Relaxed crystal structures

CsKPb2Cl6 (Amm2), relaxed in r2SCAN+rVV10:
{"group": "Amm2", "cell": {"a": 5.677, "b": 10.891, "c": 10.93}, "sites": [["Cs", "2a", 0, 0, 0], ["K", "2a", 0, 0, 0.442], ["Pb", "4e", 0.5, 0.246, 0.7421], ["Cl", "2b", 0.5, 0, 0.1825], ["Cl", "2b", 0.5, 0, 0.8257], ["Cl", "4d", 0, 0.2336, 0.2554], ["Cl", "4e", 0.5, 0.1699, 0.4898]]}

Cs8K8Pb15PdCl48 (P1), relaxed in r2SCAN+rVV10:
{"group": "P1", "cell": {"a": 15.516, "b": 15.338, "c": 15.457, "alpha": 91.49, "beta": 59.51, "gamma": 120.4}, "sites": [["Cs", "1a", 0, 0.0028, 0.0028], ["Cs", "1a", 0.0056, -0.0129, 0.4783], ["Cs", "1a", 0.0221, 0.4909, -0.0241], ["Cs", "1a", 0.0064, 0.5012, 0.4897], ["Cs", "1a", 0.5024, 0.2357, 0.7341], ["Cs", "1a", 0.5052, 0.2531, 0.2439], ["Cs", "1a", 0.504, 0.7494, 0.7521], ["Cs", "1a", 0.4991, 0.726, 0.2213], ["K", "1a", 0.0799, 0.295, 0.2069], ["K", "1a", 0.0033, 0.1945, 0.69], ["K", "1a", 0.0079, 0.6867, 0.1908], ["K", "1a", -0.0822, 0.7058, 0.7867], ["K", "1a", 0.4994, 0.4557, 0.9421], ["K", "1a", 0.4271, 0.4599, 0.5345], ["K", "1a", 0.4175, 0.9399, 1.0294], ["K", "1a", 0.5039, 0.9432, 0.4405], ["Pd", "1a", 0.2498, 0.614, 0.1112], ["Pb", "1a", 0.2571, 0.3737, 0.356], ["Pb", "1a", 0.2489, 0.6182, 0.6134], ["Pb", "1a", 0.244, 0.3658, 0.8679], ["Pb", "1a", 0.2482, 0.1115, 0.1149], ["Pb", "1a", 0.2487, 0.8601, 0.36], ["Pb", "1a", 0.254, 0.1095, 0.6108], ["Pb", "1a", 0.2534, 0.8631, 0.8597], ["Pb", "1a", 0.7435, 0.8671, 0.8698], ["Pb", "1a", 0.7533, 0.6154, 0.1152], ["Pb", "1a", 0.7527, 0.863, 0.3604], ["Pb", "1a", 0.7554, 0.6175, 0.6057], ["Pb", "1a", 0.7523, 0.3598, 0.8634], ["Pb", "1a", 0.749, 0.1159, 0.112], ["Pb", "1a", 0.7549, 0.3632, 0.3602], ["Pb", "1a", 0.7506, 0.1158, 0.6091], ["Cl", "1a", 0.2765, 0.2363, 0.9567], ["Cl", "1a", 0.2456, 0.5137, 0.2438], ["Cl", "1a", -0.0037, 0.2493, 0.0507], ["Cl", "1a", 0.0007, 0.0501, 0.2493], ["Cl", "1a", 0.3002, 0.5051, -0.0101], ["Cl", "1a", 0.3204, 0.3009, 0.1761], ["Cl", "1a", 0.2351, 0.215, 0.4745], ["Cl", "1a", 0.2723, 0.5245, 0.7477], ["Cl", "1a", 0.0065, 0.22, 0.4434], ["Cl", "1a", -0.0038, -0.0473, 0.7155], ["Cl", "1a", 0.1912, 0.4331, 0.5438], ["Cl", "1a", 0.1976, 0.2391, 0.7373], ["Cl", "1a", 0.2434, 0.7119, 0.9852], ["Cl", "1a", 0.2606, 0.0212, 0.2596], ["Cl", "1a", 0.002, 0.7092, -0.0547], ["Cl", "1a", 0.0217, 0.4707, 0.2067], ["Cl", "1a", 0.1901, 0.9268, 0.0473], ["Cl", "1a", 0.2018, 0.7218, 0.2318], ["Cl", "1a", 0.2837, 0.7307, 0.444], ["Cl", "1a", 0.2439, 0.0151, 0.7743], ["Cl", "1a", 0.0005, 0.752, 0.5446], ["Cl", "1a", -0.0022, 0.5449, 0.753], ["Cl", "1a", 0.3255, 1.0025, 0.4645], ["Cl", "1a", 0.3348, 0.801, 0.6765], ["Cl", "1a", 0.7295, 0.4608, 0.7308], ["Cl", "1a", 0.7707, 0.7735, 0.0007], ["Cl", "1a", 0.4963, 0.4674, 0.7081], ["Cl", "1a", 0.4976, 0.1901, 0.9678], ["Cl", "1a", 0.6947, 0.6884, 0.7914], ["Cl", "1a", 0.685, 0.4851, 0.9913], ["Cl", "1a", 0.7844, 0.4794, 0.1956], ["Cl", "1a", 0.7474, 0.7701, 0.5202], ["Cl", "1a", 0.5025, 0.4994, 0.2958], ["Cl", "1a", 0.5051, 0.2934, 0.5007], ["Cl", "1a", 0.8427, 0.7617, 0.2115], ["Cl", "1a", 0.8319, 0.5488, 0.426], ["Cl", "1a", 0.7786, 0.9826, 0.7021], ["Cl", "1a", 0.7593, 0.2802, 0.0202], ["Cl", "1a", 0.5019, 1.0043, 0.7911], ["Cl", "1a", 0.4771, 0.7623, 1.0094], ["Cl", "1a", 0.8367, 0.2632, 0.7101], ["Cl", "1a", 0.8381, 0.055, 0.9251], ["Cl", "1a", 0.718, 0.9476, 0.2274], ["Cl", "1a", 0.7566, 0.2746, 0.5147], ["Cl", "1a", 0.4981, 0.9621, 0.1886], ["Cl", "1a", 0.4989, 0.6962, 0.4593], ["Cl", "1a", 0.6708, 0.1776, 0.2978], ["Cl", "1a", 0.6781, -0.0289, 0.5013]]}

Cs8K8Pb15IrCl48 (P1), relaxed in r2SCAN+rVV10:
{"group": "P1", "cell": {"a": 15.639, "b": 15.36, "c": 15.48, "alpha": 92.06, "beta": 58.88, "gamma": 120.83}, "sites": [["Cs", "1a", 0, 0.0028, 0.0028], ["Cs", "1a", -0.0012, 0.0178, 0.5075], ["Cs", "1a", -0.001, 0.516, 0.0183], ["Cs", "1a", 0.0055, 0.4958, 0.4813], ["Cs", "1a", 0.5038, 0.2721, 0.7692], ["Cs", "1a", 0.499, 0.2507, 0.2466], ["Cs", "1a", 0.4786, 0.738, 0.7608], ["Cs", "1a", 0.4953, 0.7606, 0.2605], ["K", "1a", 0.0021, 0.2291, 0.2077], ["K", "1a", 0.074, 0.3011, 0.7249], ["K", "1a", 0.0895, 0.7916, 0.2037], ["K", "1a", -0.001, 0.7098, 0.7085], ["K", "1a", 0.4163, 0.4799, 1.0545], ["K", "1a", 0.4991, 0.4611, 0.4574], ["K", "1a", 0.4919, 0.9447, 0.9605], ["K", "1a", 0.586, 1.0556, 0.4664], ["Ir", "1a", 0.251, 0.6309, 0.1231], ["Pb", "1a", 0.2464, 0.3842, 0.3767], ["Pb", "1a", 0.2525, 0.6375, 0.6252], ["Pb", "1a", 0.2598, 0.3927, 0.8735], ["Pb", "1a", 0.254, 0.1322, 0.1261], ["Pb", "1a", 0.2533, 0.8782, 0.3698], ["Pb", "1a", 0.2483, 0.1238, 0.6287], ["Pb", "1a", 0.2493, 0.8805, 0.8742], ["Pb", "1a", 0.7478, 0.8771, 0.878], ["Pb", "1a", 0.7518, 0.6337, 0.1228], ["Pb", "1a", 0.7504, 0.8763, 0.3789], ["Pb", "1a", 0.7543, 0.636, 0.6241], ["Pb", "1a", 0.7502, 0.3791, 0.8758], ["Pb", "1a", 0.7464, 0.13, 0.1241], ["Pb", "1a", 0.7573, 0.3917, 0.3788], ["Pb", "1a", 0.7489, 0.1307, 0.6322], ["Cl", "1a", 0.2265, 0.2344, 0.9992], ["Cl", "1a", 0.2589, 0.5307, 0.2606], ["Cl", "1a", 0.0071, 0.2409, -0.031], ["Cl", "1a", 0.0045, -0.0412, 0.2295], ["Cl", "1a", 0.2014, 0.4807, 0.0589], ["Cl", "1a", 0.1782, 0.2461, 0.2617], ["Cl", "1a", 0.2691, 0.2455, 0.4759], ["Cl", "1a", 0.2289, 0.5198, 0.782], ["Cl", "1a", -0.0011, 0.2648, 0.5628], ["Cl", "1a", -0.0075, 0.0536, 0.7735], ["Cl", "1a", 0.3123, 0.5105, 0.4989], ["Cl", "1a", 0.3023, 0.3108, 0.7005], ["Cl", "1a", 0.2579, 0.7443, 0.9822], ["Cl", "1a", 0.2458, 0.029, 0.2785], ["Cl", "1a", -0.0001, 0.7729, 0.0561], ["Cl", "1a", 0.0386, 0.5575, 0.2417], ["Cl", "1a", 0.315, 1.0083, -0.0017], ["Cl", "1a", 0.2984, 0.7778, 0.1906], ["Cl", "1a", 0.2185, 0.7175, 0.4916], ["Cl", "1a", 0.2608, 0.0492, 0.7816], ["Cl", "1a", 0.0045, 0.7316, 0.4456], ["Cl", "1a", 0.0029, 0.4643, 0.7197], ["Cl", "1a", 0.181, 0.946, 0.5468], ["Cl", "1a", 0.1662, 0.734, 0.7741], ["Cl", "1a", 0.7868, 0.5007, 0.7082], ["Cl", "1a", 0.7479, 0.7864, 0.0315], ["Cl", "1a", 0.5074, 0.5238, 0.8111], ["Cl", "1a", 0.5019, 0.3189, 1.0133], ["Cl", "1a", 0.8375, 0.7809, 0.7273], ["Cl", "1a", 0.8266, 0.5616, 0.9426], ["Cl", "1a", 0.7256, 0.4752, 0.2458], ["Cl", "1a", 0.7409, 0.7864, 0.542], ["Cl", "1a", 0.4974, 0.4796, 0.2118], ["Cl", "1a", 0.5094, 0.2267, 0.4745], ["Cl", "1a", 0.6643, 0.6957, 0.3097], ["Cl", "1a", 0.6594, 0.482, 0.531], ["Cl", "1a", 0.7186, 0.9638, 0.7433], ["Cl", "1a", 0.7563, 0.2897, 0.028], ["Cl", "1a", 0.5013, 0.9759, 0.7078], ["Cl", "1a", 0.4643, 0.7092, 0.9986], ["Cl", "1a", 0.6586, 0.1866, 0.8188], ["Cl", "1a", 0.6662, -0.0178, 1.0234], ["Cl", "1a", 0.7719, 1.0018, 0.2261], ["Cl", "1a", 0.7319, 0.2708, 0.5337], ["Cl", "1a", 0.5011, 1.0201, 0.3084], ["Cl", "1a", 0.5045, 0.8151, 0.5138], ["Cl", "1a", 0.8057, 0.2632, 0.2495], ["Cl", "1a", 0.8189, 0.0692, 0.4396]]}

Cs8K8Pb15TcCl48 (P1), relaxed in r2SCAN+rVV10:
{"group": "P1", "cell": {"a": 15.572, "b": 15.396, "c": 15.476, "alpha": 91.48, "beta": 59.39, "gamma": 120.38}, "sites": [["Cs", "1a", 0, 0.0028, 0.0028], ["Cs", "1a", -0.0012, -0.0228, 0.4789], ["Cs", "1a", 0.0099, 0.4868, -0.0172], ["Cs", "1a", 0.0051, 0.5016, 0.495], ["Cs", "1a", 0.4979, 0.231, 0.7358], ["Cs", "1a", 0.4972, 0.248, 0.2527], ["Cs", "1a", 0.5023, 0.75, 0.7532], ["Cs", "1a", 0.4979, 0.7234, 0.2256], ["K", "1a", 0.0824, 0.2918, 0.2044], ["K", "1a", 0.0028, 0.1935, 0.6922], ["K", "1a", 0.0032, 0.6853, 0.1916], ["K", "1a", -0.076, 0.7079, 0.788], ["K", "1a", 0.4984, 0.4468, 0.9412], ["K", "1a", 0.5773, 0.5336, 0.4617], ["K", "1a", 0.4155, 0.9446, 1.0339], ["K", "1a", 0.4988, 0.9395, 0.4447], ["Tc", "1a", 0.2513, 0.6126, 0.113], ["Pb", "1a", 0.2512, 0.3664, 0.3637], ["Pb", "1a", 0.2492, 0.6107, 0.6147], ["Pb", "1a", 0.2465, 0.3645, 0.862], ["Pb", "1a", 0.2483, 0.1112, 0.1153], ["Pb", "1a", 0.2508, 0.8611, 0.364], ["Pb", "1a", 0.2514, 0.1109, 0.6142], ["Pb", "1a", 0.2528, 0.8623, 0.8593], ["Pb", "1a", 0.7465, 0.8666, 0.8688], ["Pb", "1a", 0.747, 0.6105, 0.1167], ["Pb", "1a", 0.7509, 0.8667, 0.3632], ["Pb", "1a", 0.7556, 0.6153, 0.6121], ["Pb", "1a", 0.7527, 0.3583, 0.8648], ["Pb", "1a", 0.7494, 0.1152, 0.1125], ["Pb", "1a", 0.7508, 0.356, 0.364], ["Pb", "1a", 0.7502, 0.1147, 0.6119], ["Cl", "1a", 0.2732, 0.2329, 0.9585], ["Cl", "1a", 0.2407, 0.5089, 0.2543], ["Cl", "1a", -0.0006, 0.2524, 0.0466], ["Cl", "1a", 0.0012, 0.0484, 0.2481], ["Cl", "1a", 0.3052, 0.5, -0.011], ["Cl", "1a", 0.3176, 0.2985, 0.1771], ["Cl", "1a", 0.221, 0.2015, 0.4796], ["Cl", "1a", 0.2634, 0.5265, 0.7625], ["Cl", "1a", 0.0028, 0.2139, 0.4425], ["Cl", "1a", -0.004, -0.053, 0.7152], ["Cl", "1a", 0.1701, 0.4289, 0.5448], ["Cl", "1a", 0.1784, 0.2218, 0.754], ["Cl", "1a", 0.2378, 0.7097, 0.9846], ["Cl", "1a", 0.2601, 0.0176, 0.2592], ["Cl", "1a", -0.0013, 0.7089, -0.046], ["Cl", "1a", 0.014, 0.4644, 0.2104], ["Cl", "1a", 0.1851, 0.9248, 0.0489], ["Cl", "1a", 0.194, 0.7239, 0.2387], ["Cl", "1a", 0.2828, 0.7288, 0.4482], ["Cl", "1a", 0.2405, 0.0126, 0.7753], ["Cl", "1a", 0.002, 0.7484, 0.5471], ["Cl", "1a", -0.0008, 0.543, 0.7548], ["Cl", "1a", 0.3262, 1.0038, 0.4681], ["Cl", "1a", 0.3267, 0.7945, 0.679], ["Cl", "1a", 0.7284, 0.4548, 0.7302], ["Cl", "1a", 0.7695, 0.7734, 0.0051], ["Cl", "1a", 0.5017, 0.4657, 0.7047], ["Cl", "1a", 0.4983, 0.1928, 0.9663], ["Cl", "1a", 0.6913, 0.6824, 0.7962], ["Cl", "1a", 0.6862, 0.4851, 0.9899], ["Cl", "1a", 0.7721, 0.4748, 0.2065], ["Cl", "1a", 0.7355, 0.7556, 0.5209], ["Cl", "1a", 0.4999, 0.496, 0.2989], ["Cl", "1a", 0.5035, 0.2922, 0.5023], ["Cl", "1a", 0.8149, 0.7387, 0.2364], ["Cl", "1a", 0.812, 0.5448, 0.4291], ["Cl", "1a", 0.7793, 0.9801, 0.7014], ["Cl", "1a", 0.7485, 0.2743, 0.0274], ["Cl", "1a", 0.5001, 1.001, 0.794], ["Cl", "1a", 0.4825, 0.7717, 1.0083], ["Cl", "1a", 0.8291, 0.2549, 0.7182], ["Cl", "1a", 0.8318, 0.0506, 0.9274], ["Cl", "1a", 0.7172, 0.9467, 0.2286], ["Cl", "1a", 0.7575, 0.2758, 0.5191], ["Cl", "1a", 0.4994, 0.9603, 0.1906], ["Cl", "1a", 0.502, 0.6957, 0.4596], ["Cl", "1a", 0.6693, 0.1733, 0.2999], ["Cl", "1a", 0.6708, -0.0332, 0.5082]]}

Cs8K8Pb15OsCl48 (P1), relaxed in r2SCAN:
{"group": "P1", "cell": {"a": 15.675, "b": 15.461, "c": 15.62, "alpha": 91.21, "beta": 59.29, "gamma": 120.38}, "sites": [["Cs", "1a", 0, 0.0028, 0.0028], ["Cs", "1a", -0.0072, 0.0093, 0.5116], ["Cs", "1a", -0.0073, 0.5079, 0.0225], ["Cs", "1a", -0.0014, 0.4956, 0.484], ["Cs", "1a", 0.4903, 0.2642, 0.7727], ["Cs", "1a", 0.4947, 0.2489, 0.247], ["Cs", "1a", 0.4745, 0.7352, 0.7732], ["Cs", "1a", 0.4828, 0.7538, 0.2587], ["K", "1a", -0.0021, 0.2325, 0.2185], ["K", "1a", -0.086, 0.2181, 0.8039], ["K", "1a", 0.0775, 0.7795, 0.2103], ["K", "1a", -0.0069, 0.7091, 0.7162], ["K", "1a", 0.4028, 0.4732, 1.0551], ["K", "1a", 0.4867, 0.4589, 0.4709], ["K", "1a", 0.4824, 0.9388, 0.9714], ["K", "1a", 0.5659, 1.0441, 0.4787], ["Os", "1a", 0.2417, 0.6257, 0.1293], ["Pb", "1a", 0.2388, 0.3806, 0.3798], ["Pb", "1a", 0.2428, 0.6259, 0.6296], ["Pb", "1a", 0.2451, 0.3841, 0.8784], ["Pb", "1a", 0.2414, 0.123, 0.1326], ["Pb", "1a", 0.2412, 0.8711, 0.3774], ["Pb", "1a", 0.2404, 0.122, 0.6317], ["Pb", "1a", 0.2392, 0.8695, 0.8807], ["Pb", "1a", 0.7375, 0.866, 0.8844], ["Pb", "1a", 0.7413, 0.6285, 0.1295], ["Pb", "1a", 0.7393, 0.869, 0.3845], ["Pb", "1a", 0.7429, 0.6298, 0.6288], ["Pb", "1a", 0.7404, 0.3782, 0.8814], ["Pb", "1a", 0.7365, 0.1226, 0.1348], ["Pb", "1a", 0.7497, 0.3856, 0.3818], ["Pb", "1a", 0.7426, 0.1253, 0.633], ["Cl", "1a", 0.2113, 0.2298, 1.0123], ["Cl", "1a", 0.2403, 0.5274, 0.251], ["Cl", "1a", -0.0085, 0.2343, -0.0289], ["Cl", "1a", -0.0067, -0.0513, 0.2385], ["Cl", "1a", 0.1956, 0.4781, 0.0582], ["Cl", "1a", 0.1722, 0.2365, 0.2697], ["Cl", "1a", 0.2679, 0.2507, 0.4726], ["Cl", "1a", 0.2357, 0.527, 0.7841], ["Cl", "1a", -0.0088, 0.2593, 0.5638], ["Cl", "1a", -0.0171, 0.042, 0.7755], ["Cl", "1a", 0.3187, 0.5241, 0.4792], ["Cl", "1a", 0.3044, 0.2977, 0.7111], ["Cl", "1a", 0.249, 0.728, 1.0054], ["Cl", "1a", 0.2448, 0.0276, 0.2801], ["Cl", "1a", -0.0084, 0.7657, 0.0581], ["Cl", "1a", 0.0243, 0.5471, 0.2484], ["Cl", "1a", 0.3058, 1.0036, -0.0015], ["Cl", "1a", 0.2861, 0.7709, 0.2023], ["Cl", "1a", 0.2036, 0.7116, 0.5035], ["Cl", "1a", 0.2468, 0.0239, 0.7806], ["Cl", "1a", -0.0074, 0.7311, 0.4525], ["Cl", "1a", -0.0107, 0.4552, 0.731], ["Cl", "1a", 0.1741, 0.9457, 0.5504], ["Cl", "1a", 0.1655, 0.729, 0.7755], ["Cl", "1a", 0.7792, 0.4965, 0.7119], ["Cl", "1a", 0.7453, 0.7887, 0.0394], ["Cl", "1a", 0.4932, 0.5132, 0.8124], ["Cl", "1a", 0.4887, 0.309, 1.0165], ["Cl", "1a", 0.8218, 0.769, 0.7357], ["Cl", "1a", 0.8168, 0.5556, 0.9495], ["Cl", "1a", 0.7141, 0.4688, 0.2519], ["Cl", "1a", 0.7308, 0.7832, 0.5496], ["Cl", "1a", 0.4876, 0.4793, 0.2107], ["Cl", "1a", 0.4981, 0.2201, 0.4812], ["Cl", "1a", 0.6624, 0.6909, 0.3127], ["Cl", "1a", 0.6621, 0.4819, 0.5276], ["Cl", "1a", 0.7194, 0.9657, 0.748], ["Cl", "1a", 0.751, 0.2811, 0.0266], ["Cl", "1a", 0.4919, 0.9706, 0.7194], ["Cl", "1a", 0.46, 0.7089, 1.0072], ["Cl", "1a", 0.6756, 0.1849, 0.8195], ["Cl", "1a", 0.6835, -0.0032, 1.0074], ["Cl", "1a", 0.7686, 0.995, 0.226], ["Cl", "1a", 0.7227, 0.2671, 0.5414], ["Cl", "1a", 0.4891, 1.0078, 0.3138], ["Cl", "1a", 0.4927, 0.806, 0.5202], ["Cl", "1a", 0.7921, 0.2521, 0.2581], ["Cl", "1a", 0.8039, 0.0612, 0.4456]]}

Cs8K8Pb15RhCl48 (P-1), relaxed in r2SCAN+rVV10:
{"group": "P-1", "cell": {"a": 14.94, "b": 15.202, "c": 15.291, "alpha": 91.01, "beta": 118.35, "gamma": 117.95}, "sites": [["Cs", "2i", 0.2053, 0.3454, 0.1069], ["Cs", "2i", 0.2204, 0.8389, 0.5884], ["Cs", "2i", 0.2644, 0.6529, 0.8849], ["Cs", "2i", 0.3166, 0.1708, 0.4301], ["K", "2i", 0.2332, 0.0842, 0.8543], ["K", "2i", 0.2506, 0.5898, 0.345], ["K", "2i", 0.2762, 0.4075, 0.604], ["K", "2i", 0.2762, 0.9097, 0.1766], ["Pb", "1a", 0, 0, 0], ["Pb", "1b", 0, 0, 0.5], ["Pb", "1c", 0, 0.5, 0], ["Pb", "1d", 0.5, 0, 0], ["Pb", "1e", 0.5, 0.5, 0], ["Pb", "1f", 0.5, 0, 0.5], ["Pb", "1g", 0, 0.5, 0.5], ["Pb", "2i", 0.0034, 0.2381, 0.2504], ["Pb", "2i", 0.0105, 0.2553, 0.7506], ["Pb", "2i", 0.4894, 0.263, 0.2467], ["Pb", "2i", 0.499, 0.7459, 0.2387], ["Rh", "1h", 0.5, 0.5, 0.5], ["Cl", "2i", 0.0087, 0.4007, 0.1572], ["Cl", "2i", 0.0224, 0.0805, 0.3395], ["Cl", "2i", 0.0286, 0.3553, 0.415], ["Cl", "2i", 0.0577, 0.6158, 0.3676], ["Cl", "2i", 0.0581, 0.6851, 0.1246], ["Cl", "2i", 0.0705, 0.2009, 0.6104], ["Cl", "2i", 0.0728, 0.1387, 0.8887], ["Cl", "2i", 0.0864, 0.8873, 0.95], ["Cl", "2i", 0.241, 0.1355, 0.1786], ["Cl", "2i", 0.2455, 0.9188, 0.3795], ["Cl", "2i", 0.2478, 0.4226, 0.8954], ["Cl", "2i", 0.2534, 0.5882, 0.108], ["Cl", "2i", 0.2542, 0.6152, 0.655], ["Cl", "2i", 0.254, 0.8816, 0.8274], ["Cl", "2i", 0.2546, 0.0789, 0.6297], ["Cl", "2i", 0.2584, 0.3658, 0.3654], ["Cl", "2i", 0.43, 0.821, 0.3561], ["Cl", "2i", 0.4384, 0.868, 0.1215], ["Cl", "2i", 0.4514, 0.1314, 0.0826], ["Cl", "2i", 0.4505, 0.3039, 0.9044], ["Cl", "2i", 0.4511, 0.6041, 0.5648], ["Cl", "2i", 0.4893, 0.88, 0.6387], ["Cl", "2i", 0.4957, 0.4334, 0.1717], ["Cl", "2i", 0.4965, 0.5894, 0.3717]]}

Cs8K8AgPb15Cl48 (P1), relaxed in r2SCAN+rVV10:
{"group": "P1", "cell": {"a": 15.599, "b": 15.371, "c": 15.425, "alpha": 91.52, "beta": 59.26, "gamma": 120.42}, "sites": [["Cs", "1a", 0, 0.0028, 0.0028], ["Cs", "1a", 0.0024, 0.019, 0.5161], ["Cs", "1a", 0.0051, 0.518, 0.0249], ["Cs", "1a", 0.0117, 0.5048, 0.4819], ["Cs", "1a", 0.5071, 0.2738, 0.7669], ["Cs", "1a", 0.5003, 0.2517, 0.2511], ["Cs", "1a", 0.4856, 0.742, 0.766], ["Cs", "1a", 0.5004, 0.7681, 0.2615], ["K", "1a", 0.0074, 0.2243, 0.2078], ["K", "1a", 0.0824, 0.3057, 0.7255], ["K", "1a", 0.0897, 0.7965, 0.2145], ["K", "1a", 0.0033, 0.7132, 0.712], ["K", "1a", 0.4315, 0.4929, 1.0523], ["K", "1a", 0.5045, 0.4644, 0.4587], ["K", "1a", 0.4977, 0.9492, 0.9687], ["K", "1a", 0.588, 1.0592, 0.471], ["Ag", "1a", 0.253, 0.6339, 0.1318], ["Pb", "1a", 0.2515, 0.3885, 0.3791], ["Pb", "1a", 0.257, 0.6404, 0.6304], ["Pb", "1a", 0.2614, 0.392, 0.8803], ["Pb", "1a", 0.2595, 0.1365, 0.1283], ["Pb", "1a", 0.2574, 0.8849, 0.3777], ["Pb", "1a", 0.2528, 0.1294, 0.6328], ["Pb", "1a", 0.2535, 0.8826, 0.8803], ["Pb", "1a", 0.7522, 0.8808, 0.8813], ["Pb", "1a", 0.7568, 0.6367, 0.1267], ["Pb", "1a", 0.7539, 0.88, 0.3831], ["Pb", "1a", 0.7564, 0.6377, 0.6288], ["Pb", "1a", 0.755, 0.3831, 0.8792], ["Pb", "1a", 0.7531, 0.1357, 0.127], ["Pb", "1a", 0.7607, 0.3935, 0.3802], ["Pb", "1a", 0.7539, 0.1354, 0.6357], ["Cl", "1a", 0.2297, 0.2273, 0.9967], ["Cl", "1a", 0.2668, 0.5388, 0.2616], ["Cl", "1a", 0.0093, 0.2411, -0.0302], ["Cl", "1a", 0.0085, -0.0317, 0.2326], ["Cl", "1a", 0.2032, 0.4676, 0.0575], ["Cl", "1a", 0.1896, 0.2546, 0.2604], ["Cl", "1a", 0.2722, 0.2502, 0.4772], ["Cl", "1a", 0.2358, 0.5248, 0.7872], ["Cl", "1a", 0.0043, 0.2723, 0.5615], ["Cl", "1a", 0.0071, 0.0653, 0.7695], ["Cl", "1a", 0.3166, 0.5153, 0.501], ["Cl", "1a", 0.3137, 0.3165, 0.6982], ["Cl", "1a", 0.2645, 0.7471, 0.9908], ["Cl", "1a", 0.2465, 0.0316, 0.2848], ["Cl", "1a", 0.0048, 0.7757, 0.0593], ["Cl", "1a", 0.0093, 0.5568, 0.2617], ["Cl", "1a", 0.3185, 1.0109, 0.0032], ["Cl", "1a", 0.3045, 0.7987, 0.2073], ["Cl", "1a", 0.2246, 0.7213, 0.4958], ["Cl", "1a", 0.2604, 0.044, 0.7858], ["Cl", "1a", 0.0076, 0.7393, 0.4571], ["Cl", "1a", 0.0078, 0.4694, 0.7248], ["Cl", "1a", 0.1791, 0.9511, 0.5615], ["Cl", "1a", 0.1721, 0.737, 0.7794], ["Cl", "1a", 0.789, 0.5017, 0.7119], ["Cl", "1a", 0.7472, 0.7843, 0.0368], ["Cl", "1a", 0.5091, 0.5231, 0.8131], ["Cl", "1a", 0.5067, 0.3207, 1.0153], ["Cl", "1a", 0.8321, 0.7765, 0.7371], ["Cl", "1a", 0.8282, 0.5647, 0.9469], ["Cl", "1a", 0.7273, 0.4747, 0.2469], ["Cl", "1a", 0.7472, 0.7909, 0.5448], ["Cl", "1a", 0.5024, 0.4846, 0.2173], ["Cl", "1a", 0.5053, 0.2216, 0.4806], ["Cl", "1a", 0.6735, 0.701, 0.3122], ["Cl", "1a", 0.6717, 0.4904, 0.5278], ["Cl", "1a", 0.7253, 0.9696, 0.7451], ["Cl", "1a", 0.7603, 0.2949, 0.0331], ["Cl", "1a", 0.5053, 0.9819, 0.7139], ["Cl", "1a", 0.5023, 0.7281, 0.9857], ["Cl", "1a", 0.6662, 0.1921, 0.822], ["Cl", "1a", 0.6778, -0.0097, 1.0247], ["Cl", "1a", 0.7749, 1.0025, 0.2283], ["Cl", "1a", 0.7422, 0.2777, 0.5361], ["Cl", "1a", 0.5069, 1.0236, 0.3089], ["Cl", "1a", 0.5081, 0.8173, 0.5188], ["Cl", "1a", 0.8146, 0.2656, 0.2516], ["Cl", "1a", 0.8203, 0.0708, 0.4454]]}

Cs8K8Pb15RuCl48 (P-1), relaxed in r2SCAN+rVV10:
{"group": "P-1", "cell": {"a": 15.24, "b": 15.262, "c": 15.323, "alpha": 90.39, "beta": 119.5, "gamma": 119.15}, "sites": [["Cs", "2i", 0.206, 0.0949, 0.8465], ["Cs", "2i", 0.2444, 0.6022, 0.3552], ["Cs", "2i", 0.2527, 0.8821, 0.1472], ["Cs", "2i", 0.3065, 0.4285, 0.6471], ["K", "2i", 0.2381, 0.8604, 0.5818], ["K", "2i", 0.2546, 0.3497, 0.1703], ["K", "2i", 0.2614, 0.6423, 0.9099], ["K", "2i", 0.2943, 0.1799, 0.4268], ["Pb", "1a", 0, 0, 0], ["Pb", "1b", 0, 0, 0.5], ["Pb", "1c", 0, 0.5, 0], ["Pb", "1d", 0.5, 0, 0], ["Pb", "1e", 0.5, 0.5, 0], ["Pb", "1f", 0.5, 0, 0.5], ["Pb", "1g", 0, 0.5, 0.5], ["Pb", "2i", 0.0027, 0.2519, 0.2577], ["Pb", "2i", 0.011, 0.2541, 0.749], ["Pb", "2i", 0.4986, 0.2646, 0.7573], ["Pb", "2i", 0.4991, 0.7588, 0.7481], ["Ru", "1h", 0.5, 0.5, 0.5], ["Cl", "2i", 0.0241, 0.3427, 0.589], ["Cl", "2i", 0.032, 0.4254, 0.8539], ["Cl", "2i", 0.0346, 0.1785, 0.9265], ["Cl", "2i", 0.0393, 0.3633, 0.1179], ["Cl", "2i", 0.0437, 0.6073, 0.6856], ["Cl", "2i", 0.0682, 0.1271, 0.1908], ["Cl", "2i", 0.0729, 0.9454, 0.3783], ["Cl", "2i", 0.0765, 0.8861, 0.634], ["Cl", "2i", 0.243, 0.8708, 0.9138], ["Cl", "2i", 0.2455, 0.1799, 0.6224], ["Cl", "2i", 0.2483, 0.8289, 0.379], ["Cl", "2i", 0.2504, 0.6427, 0.5788], ["Cl", "2i", 0.2517, 0.1029, 0.0868], ["Cl", "2i", 0.253, 0.6617, 0.1261], ["Cl", "2i", 0.2576, 0.3337, 0.8355], ["Cl", "2i", 0.2783, 0.3895, 0.409], ["Cl", "2i", 0.4043, 0.5377, 0.1054], ["Cl", "2i", 0.4291, 0.1115, 0.3649], ["Cl", "2i", 0.4524, 0.6362, 0.8814], ["Cl", "2i", 0.4564, 0.094, 0.6254], ["Cl", "2i", 0.4559, 0.8968, 0.8104], ["Cl", "2i", 0.4754, 0.3707, 0.3804], ["Cl", "2i", 0.4784, 0.598, 0.3752], ["Cl", "2i", 0.4837, 0.1573, 0.9039]]}
